Relaxed crystal structures

MgGa2Te2Se2 (C2), relaxed in r2SCAN+rVV10:
{"group": "C2", "cell": {"a": 8.324, "b": 11.135, "c": 5.902, "beta": 133.15}, "sites": [["Mg", "2a", 0, 0, 0], ["Ga", "2a", 0, 0.5105, 0], ["Ga", "2b", 0, 0.2707, 0.5], ["Te", "4c", 0.2234, 0.6514, 0.4845], ["Se", "4c", 0.2292, 0.379, 0.991]]}

LiGaSnSe4 (I-4), relaxed in r2SCAN+rVV10:
{"group": "I-4", "cell": {"a": 5.821, "c": 10.772}, "sites": [["Li", "2a", 0, 0, 0], ["Ga", "2c", 0, 0.5, 0.25], ["Sn", "2b", 0, 0, 0.5], ["Se", "8g", 0.245, 0.2547, 0.639]]}

CaGaAlSe4 (P4/nbm), relaxed in r2SCAN+rVV10:
{"group": "P4/nbm", "origin": 2, "cell": {"a": 7.474, "c": 6.202}, "sites": [["Ca", "2a", 0.25, 0.25, 0], ["Ga", "2c", 0.75, 0.25, 0], ["Al", "2d", 0.75, 0.25, 0.5], ["Se", "8m", 0.0757, 0.9243, 0.249]]}

CuGa5Se8 (P-42m), relaxed in r2SCAN+rVV10:
{"group": "P-42m", "cell": {"a": 5.437, "c": 11.095}, "sites": [["Cu", "1a", 0, 0, 0], ["Ga", "1b", 0.5, 0.5, 0.5], ["Ga", "4m", 0, 0.5, 0.2449], ["Se", "4n", 0.233, 0.233, 0.3844], ["Se", "4n", 0.2618, 0.2618, 0.8821]]}

CuGa5Se8 (C2), relaxed in r2SCAN+rVV10:
{"group": "C2", "cell": {"a": 12.34, "b": 5.433, "c": 10.834, "beta": 116.02}, "sites": [["Cu", "2a", 0, 0, 0], ["Ga", "2b", 0, -0.0056, 0.5], ["Ga", "4c", 0.7539, 0.5161, 0.8841], ["Ga", "4c", 0.7482, 0.4895, 0.3682], ["Se", "4c", 0.1156, 0.2671, 0.9271], ["Se", "4c", 0.1152, 0.7337, 0.1901], ["Se", "4c", 0.1167, 0.2644, 0.4236], ["Se", "4c", 0.1177, 0.7353, 0.694]]}

CaGaAlSe4 (Ama2), relaxed in r2SCAN+rVV10:
{"group": "Ama2", "cell": {"a": 10.591, "b": 10.569, "c": 6.229}, "sites": [["Ca", "4a", 0, 0, 0], ["Ga", "4b", 0.25, 0.262, 0.0032], ["Al", "4b", 0.25, 0.7366, 0.0002], ["Se", "8c", 0.0764, 0.2484, 0.2535], ["Se", "4b", 0.25, 0.9215, 0.2309], ["Se", "4b", 0.25, 0.0761, 0.7683]]}

BaGaAlSe4 (P4/nbm), relaxed in r2SCAN+rVV10:
{"group": "P4/nbm", "origin": 2, "cell": {"a": 7.988, "c": 6.215}, "sites": [["Ba", "2a", 0.25, 0.25, 0], ["Ga", "2c", 0.75, 0.25, 0], ["Al", "2d", 0.75, 0.25, 0.5], ["Se", "8m", 0.0868, 0.9132, 0.2529]]}
